Relaxed structures: amorphous In48Sn26Ga13Zn13 oxide

A learned potential made each cell by melting and quenching, and DFT then relaxed it at 0 K.

A cell of the glass, with its volume free (Ga5In19O61Sn10Zn5), relaxed in r2SCAN+rVV10:
100
Lattice="10.9217 0 0 0 10.9217 0 0 0 10.9217" pbc="T T T"
In 10.188 8.151 0.081
O 7.564 10.821 0.305
In 1.691 5.394 0.402
In 3.465 2.254 0.609
O 8.492 2.831 0.638
O 6.72 4.867 0.819
In 5.285 6.341 0.819
Zn 2.594 8.353 0.801
O 10.789 4.398 1.006
O 3.338 4.152 1.125
O 3.016 0.351 1.249
O 6.535 8.082 1.229
O 5.771 2.174 1.348
In 5.581 0.035 1.621
In 8.912 0.647 1.609
O 10.74 1.601 1.557
O 0.812 8.325 1.587
In 8.71 4.68 1.816
O 9.384 9.445 1.948
O 9.183 6.754 2.062
O 3.626 8.94 2.324
O 1.93 6.007 2.433
Sn 7.853 8.288 2.722
O 4.678 6.014 2.835
Ga 0.035 9.308 2.965
O 7.009 10.206 3.016
Zn 6.319 2.953 3.051
In 3.197 4.416 3.14
Sn 2.889 10.624 3.245
In 0.113 6.225 3.341
O 4.53 0.767 3.426
O 7.502 4.403 3.546
O 0.943 10.803 3.519
In 10.852 2.173 3.596
O 9.152 0.96 3.672
O 1.856 2.979 3.811
O 10.123 4.359 3.768
In 3.339 7.456 3.756
O 6.903 7.514 4.235
O 4.743 3.573 4.304
O 10.479 8.073 4.276
Ga 7.695 0.239 4.536
In 6.025 5.572 4.53
O 6.723 1.776 4.632
O 1.808 6.552 4.912
O 3.244 9.395 4.866
Sn 4.862 1.708 5.307
O 4.554 6.829 5.396
In 8.942 4.482 5.524
O 2.901 1.179 5.625
Ga 1.865 2.728 5.668
O 7.619 9.771 5.702
O 0.124 2.232 5.841
In 5.696 8.633 5.87
In 0.534 7.666 6.151
O 6.996 4.938 6.305
Zn 3.097 5.924 6.392
O 5.113 10.863 6.399
O 10.471 5.62 6.598
O 8.448 2.782 6.652
O 2.537 4.04 6.692
Sn 3.112 10.289 6.737
O 1.218 9.687 6.879
O 5.171 2.613 7.147
O 6.985 7.616 7.181
Ga 6.902 3.354 7.485
O 4.134 8.679 7.45
Sn 8.257 9.064 7.513
In 10.045 2.014 7.648
O 10.055 8.186 7.603
O 9.439 10.778 7.657
O 1.851 6.865 7.753
O 4.355 5.754 8.055
Zn 6.351 6.142 8.178
Ga 10.904 9.749 8.238
O 3.175 0.509 8.429
In 3.683 3.777 8.432
Sn 0.452 5.444 8.421
O 6.866 10.129 8.575
In 5.283 0.703 8.651
O 10.37 3.764 8.918
O 7.06 1.895 9.024
O 6.799 4.455 8.992
Sn 3.585 7.446 8.958
O 2.014 4.58 9.404
Zn 8.319 0.464 9.466
O 10.031 1.298 9.622
O 5.586 7.41 9.755
O 8.497 8.461 9.778
O 4.682 2.63 9.869
O 2.707 8.955 9.915
O 0.204 9.836 10.029
O 0.23 6.532 10.121
In 2.04 10.887 10.197
Sn 6.647 9.047 10.328
O 1.677 2.027 10.39
Sn 6.661 3.187 10.598
O 5.106 10.382 10.591
Sn 10.701 2.76 10.771
O 3.365 6.671 10.919

A cell of the glass, with its volume free (Ga5In19O61Sn10Zn5), relaxed in r2SCAN+rVV10:
100
Lattice="10.8912 0 0 0 10.8912 0 0 0 10.8912" pbc="T T T"
Zn 4.22 3.268 0.008
Sn 0.015 9.457 0.134
O 8.905 9.21 0.331
O 5.875 9.804 0.291
In 8.375 2.877 0.616
O 6.394 7.138 0.909
O 3.707 7.491 0.865
O 0.755 7.679 0.904
O 1.566 5.132 1.367
Zn 8.005 8.066 1.551
O 6.949 1.281 1.697
O 9.028 6.283 1.676
O 3.885 10.802 1.722
Sn 0.203 1.17 1.813
O 10.032 2.912 1.835
In 2.454 8.965 1.778
O 7.199 4.026 1.901
O 4.427 2.96 1.994
O 0.628 10.092 2.01
O 1.851 2.21 2.196
Ga 5.058 7.068 2.228
Sn 5.958 10.472 2.229
In 0.181 6.231 2.377
In 2.771 4.252 2.752
Ga 7.841 5.414 2.897
O 7.625 9.465 2.964
Sn 3.394 1.374 3.118
Sn 6.361 2.618 3.106
O 4.069 5.841 3.211
O 5.071 8.85 3.214
O 6.662 6.688 3.54
O 10.405 0.977 3.687
O 2.264 8.207 3.723
O 5.31 0.947 3.769
In 10.181 3.031 4.026
O 1.05 4.552 4.031
O 10.328 7.133 4.077
O 2.51 0.1 4.346
O 8.972 4.784 4.287
O 8.057 2.169 4.36
O 6.129 4.094 4.397
Zn 8.716 0.24 4.515
O 3.309 2.873 4.644
Sn 6.79 8.451 4.608
In 0.616 8.565 4.956
In 3.656 9.238 5.03
In 4.934 5.723 5.105
O 7.433 10.056 5.615
O 10.233 10.132 5.601
Sn 9.709 6.08 5.712
O 5.164 7.828 5.689
In 1.052 0.488 5.829
O 0.488 2.471 5.786
Sn 1.854 3.974 5.894
O 8.009 7.402 5.9
In 7.473 3.538 5.96
Zn 4.364 1.759 6.095
O 4.489 10.697 6.338
O 3.284 5.331 6.417
O 1.982 9.311 6.353
O 0.263 4.992 6.716
O 6.064 2.248 6.792
O 10.499 7.635 6.772
O 5.93 5.03 6.854
O 8.527 5.098 7.013
In 8.878 9.127 6.988
O 3.051 2.933 7.395
O 8.666 2.543 7.648
Ga 5.45 9.99 7.692
In 7.077 6.605 7.813
O 1.313 0.542 8.004
Sn 4.361 4.699 8.173
O 8.715 10.683 8.236
O 6.737 8.795 8.32
In 9.912 4.24 8.427
In 2.024 9.302 8.459
Sn 6.869 2.163 8.615
Ga 10.78 7.23 8.616
O 1.841 7.234 8.738
In 10.107 1.134 8.806
Ga 2.059 2.137 8.774
O 5.287 6.371 8.908
O 8.775 7.146 8.934
O 4.122 9.317 8.917
O 5.824 0.453 8.981
O 0.387 2.826 9.09
O 10.818 9.086 9.055
O 5.529 3.434 9.387
O 10.801 5.722 9.75
O 3.186 4.609 9.817
In 7.593 10.186 9.924
O 8.418 4.256 9.974
O 8.076 1.436 10.084
O 3.159 1.777 10.181
In 5.153 7.883 10.229
In 4.036 10.864 10.422
In 1.936 6.158 10.503
Zn 8.923 6.029 10.574
O 2.123 9.797 10.628
O 10.592 0.606 10.839

A cell of the glass, with its volume free (Ga5In19O61Sn10Zn5), relaxed in r2SCAN+rVV10:
100
Lattice="10.7788 0 0 0 10.7788 0 0 0 10.7788" pbc="T T T"
Ga 6.039 5.064 0.23
O 4.567 10.753 0.272
O 4.255 8.114 0.411
O 1.873 9.772 0.384
In 8.446 3.006 0.621
O 6.981 6.6 0.616
O 2.235 2.303 0.744
In 10.671 5.471 0.66
O 7.122 9.599 0.653
O 0.709 7.334 0.878
O 10.269 9.777 1.145
Sn 0.984 0.707 1.268
In 2.965 4.347 1.418
Zn 8.436 0.171 1.542
In 2.606 7.825 1.617
O 7.397 1.835 1.934
O 9.1 4.696 1.857
In 5.324 9.544 1.881
O 6.132 4.499 2.02
O 10.314 1.732 2.273
O 1.063 4.736 2.419
In 5.646 2.553 2.632
In 7.545 6.063 2.605
O 3.345 6.116 2.722
Sn 10.25 8.842 2.937
O 3.61 3.135 3.018
O 1.997 0.492 3.079
O 6.294 7.916 3.083
O 3.698 8.859 3.129
O 5.215 0.543 3.206
Zn 10.21 3.716 3.278
O 1.187 7.851 3.343
O 8.698 10.196 3.344
O 9.044 7.407 3.478
Ga 2.282 2.144 3.922
Sn 1.745 5.943 4
In 4.64 7.237 4.216
In 9.776 1.029 4.434
O 8.848 2.882 4.548
In 7.489 8.828 4.544
In 2.321 9.592 4.59
O 0.153 9.878 4.561
O 7.74 5.551 4.673
O 0.651 2.494 4.808
O 5.854 2.855 4.849
O 0.023 5.262 4.775
O 5.052 5.41 5.137
Sn 5.227 0.831 5.197
Ga 7.477 3.815 5.249
O 2.408 4.406 5.201
O 2.742 7.293 5.365
O 3.387 1.957 5.455
Ga 4.168 3.809 5.528
O 6.885 10.571 5.458
In 9.387 6.521 5.657
O 4.111 9.986 5.679
O 6.019 7.769 5.894
O 8.807 8.468 6.147
Sn 0.65 3.99 6.358
O 9.543 0.419 6.549
O 1.636 10.276 6.609
O 0.408 7.553 6.66
Sn 10.561 9.46 6.673
O 7.168 4.314 7.027
Sn 5.808 5.966 6.959
O 9.794 5.012 7.091
Zn 7.661 10.683 7.149
O 5.154 1.251 7.2
In 5.104 9.049 7.32
In 2.998 0.883 7.398
O 4.605 4.243 7.421
Sn 2.217 7.077 7.395
O 1.822 5.132 7.711
O 0.384 2.583 7.798
O 4.227 7.086 7.806
O 7.692 1.524 8.185
In 6.105 2.881 8.234
O 7.062 6.596 8.415
O 3.763 10.059 8.518
O 6.766 9.553 8.593
In 9.685 1.108 8.681
O 10.131 9.698 8.713
In 8.677 5.218 8.776
O 2.904 2.427 8.865
Zn 3.356 4.596 8.916
O 1.901 8.047 9.134
Sn 1.109 2.999 9.689
O 7.292 4.149 9.932
O 9.486 7.097 9.926
In 6.583 0.405 10.04
In 7.473 8.018 9.981
O 0.472 1.149 10.095
O 5.597 2.229 10.141
O 9.992 3.882 10.087
Sn 0.229 8.594 10.153
Ga 3.453 9.419 10.159
O 1.705 4.763 10.447
O 8.594 1.055 10.535
Zn 3.824 1.707 10.547
O 4.297 4.799 10.592

A cell of the glass, with its volume free (Ga6In18O61Sn10Zn5), relaxed in r2SCAN+rVV10:
100
Lattice="10.7421 0 0 0 10.7421 0 0 0 10.7421" pbc="T T T"
O 9.892 1.957 0.186
O 7.153 10.67 0.208
Ga 5.446 7.295 0.449
O 3.593 6.575 0.506
O 9.722 9.748 0.643
In 6.061 4.116 0.7
O 4.557 1.432 0.827
Sn 2.909 4.575 0.761
O 1.914 0.01 0.948
O 2.038 2.753 0.883
O 1.049 7.958 0.877
O 4.726 9.035 0.873
In 10.603 6.076 1.163
In 7.995 8.689 1.413
Zn 5.498 10.661 1.737
In 9.157 2.803 1.943
O 4.45 4.313 2.066
O 6.443 7.066 2.083
Sn 2.877 1.439 2.221
O 7.432 4.012 2.233
O 1.68 5.305 2.226
In 0.535 9.74 2.207
O 9.271 7.256 2.271
In 2.621 7.223 2.537
O 10.026 4.616 2.656
O 0.15 2.076 2.833
O 6.842 9.692 2.869
Zn 8.002 5.795 3.003
O 4.248 0.428 3.249
Ga 0.875 3.77 3.341
O 8.024 1.671 3.378
O 2.63 3.014 3.548
O 3.942 8.486 3.516
O 1.687 0.216 3.611
O 1.136 8.266 3.584
O 9.671 9.963 3.573
In 5.932 8.028 3.925
Ga 8.005 10.682 3.909
Sn 4.064 4.291 4.214
O 3.031 6.05 4.339
In 6.98 3.153 4.393
O 5.874 5.136 4.411
In 9.953 7.981 4.404
Zn 0.119 1.144 4.492
O 7.935 7.22 4.6
Sn 3.153 9.994 4.601
O 5.032 2.599 4.847
O 8.271 4.63 5.084
O 0.637 3.339 5.22
O 0.091 6.315 5.5
O 7.542 10.167 5.581
Zn 9.999 4.461 5.785
O 4.782 10.019 5.796
O 5.565 7.342 5.882
Sn 7.012 5.98 6.009
Sn 2.086 6.335 6.115
O 2.432 0.539 6.241
O 2.998 4.407 6.235
O 2.437 8.472 6.165
O 10.444 0.824 6.306
In 5.299 1.175 6.429
O 7.302 1.997 6.372
O 10.21 8.922 6.428
In 2.025 2.545 6.668
Sn 8.601 0.373 6.93
In 4.391 8.419 7.136
In 1.073 10.02 7.249
O 6.252 4.615 7.293
In 9.919 7.203 7.446
O 9.338 4.373 7.64
O 4.144 2.509 7.659
O 7.922 6.744 7.707
O 3.477 6.52 7.791
O 0.908 5.993 7.897
In 4.334 4.62 7.959
In 7.594 3.252 8.12
O 5.756 0.51 8.474
O 8.873 1.674 8.489
O 8.195 9.877 8.513
O 1.124 2.928 8.574
Sn 10.725 4.506 9.031
O 1.827 8.661 9.066
O 4.895 8.743 9.06
O 0.097 10.565 9.192
O 2.966 0.698 9.294
Zn 2.289 6.775 9.39
Ga 6.491 9.712 9.368
O 9.804 7.488 9.53
Sn 4.654 1.839 9.569
Ga 7.972 6.527 9.614
O 6.488 2.814 9.866
O 4.037 3.908 9.949
Sn 8.917 0.424 10.052
Ga 0.192 8.818 10.124
In 1.174 1.48 10.162
O 6.284 5.792 10.236
O 7.152 8.099 10.341
In 3.281 9.637 10.304
O 9.229 5.114 10.354
O 1.302 5.283 10.37

A cell of the glass, with its volume free (Ga5In19O61Sn10Zn5), relaxed in r2SCAN+rVV10:
100
Lattice="10.9268 0 0 0 10.9268 0 0 0 10.9268" pbc="T T T"
O 5.699 7.376 0.021
O 3.892 3.073 0.139
O 3.606 5.713 0.164
O 9.71 7.574 0.647
Zn 7.536 7.817 0.58
O 3.274 8.631 0.901
In 9.554 5.392 1.013
O 9.47 0.767 1.073
O 9.762 3.352 1.084
In 2.228 4.247 1.16
O 0.532 9.962 1.341
O 1.787 2.034 1.367
In 5.358 2.272 1.406
In 5.273 5.836 1.487
O 7.52 5.932 1.476
O 0.625 5.504 1.579
O 5.66 10.146 1.72
In 7.662 10.849 1.698
Sn 0.395 0.821 2.308
Sn 10.143 8.761 2.27
Ga 4.487 8.86 2.274
O 7.413 2.065 2.402
O 8.114 8.64 2.426
O 5.232 4.016 2.551
O 2.942 5.348 2.828
Sn 9.162 3.025 3.059
O 5.392 7.351 3.06
Ga 1.287 6.118 3.186
O 0.745 7.886 3.157
O 4.984 1.387 3.311
O 9.397 5.039 3.409
O 9.789 10.486 3.355
O 10.863 2.252 3.55
In 7.616 6.57 3.495
O 1.692 10.9 3.675
O 3.836 9.424 3.965
Sn 3.418 0.688 4.249
In 6.376 2.884 4.181
Zn 3.771 4.219 4.163
Zn 1.725 9.021 4.468
O 6.841 4.987 4.573
O 8.326 2.41 4.827
O 2.78 2.571 4.82
O 1.112 5.862 4.997
O 8.794 7.4 5.024
In 4.59 7.716 5.062
In 9.61 10.289 5.395
O 4.08 5.717 5.485
In 9.974 5.674 5.514
O 0.216 9.007 5.669
O 5.111 3.302 5.77
O 2.743 8.082 6.149
O 3.918 0.534 6.194
O 10.599 4.022 6.507
O 6.025 7.383 6.503
In 6.291 4.902 6.558
Sn 2.452 6.085 6.597
O 10.296 0.783 6.67
Sn 3.507 2.545 6.745
Ga 7.895 7.618 6.719
O 8.2 9.539 6.734
In 9.23 2.521 6.753
O 8.331 5.755 7.092
O 7.357 3.057 7.443
O 2.562 4.231 7.416
In 0.854 8.527 7.503
O 0.685 6.447 7.611
Zn 0.547 0.797 8.121
In 3.767 10.622 8.101
O 2.36 1.638 8.173
In 0.43 4.465 8.441
O 1.77 10.063 8.394
O 4.722 2.656 8.473
O 3.503 6.462 8.525
O 5.905 10.906 8.503
O 7.577 7.883 8.649
O 5.981 5.207 8.658
In 5.586 7.274 8.72
O 10.236 2.769 8.774
Sn 8.229 9.788 8.783
Zn 8.064 4.778 8.868
O 10.103 8.892 8.893
O 8.457 0.83 9.024
Sn 6.583 1.917 8.965
O 4.256 8.847 9.244
In 3.968 4.497 9.301
O 9.868 5.601 9.745
Ga 10.5 7.361 9.888
O 1.753 3.895 9.99
O 1.388 7.803 10.047
O 0.553 0.878 10.131
O 7.753 3.24 10.101
Sn 2.326 1.924 10.269
Ga 3.229 7.402 10.328
O 3.397 0.207 10.365
Sn 9.456 2.044 10.446
In 1.678 9.847 10.583
In 5.381 10.105 10.569
O 7.575 9.653 10.721
O 6.239 1.155 10.886
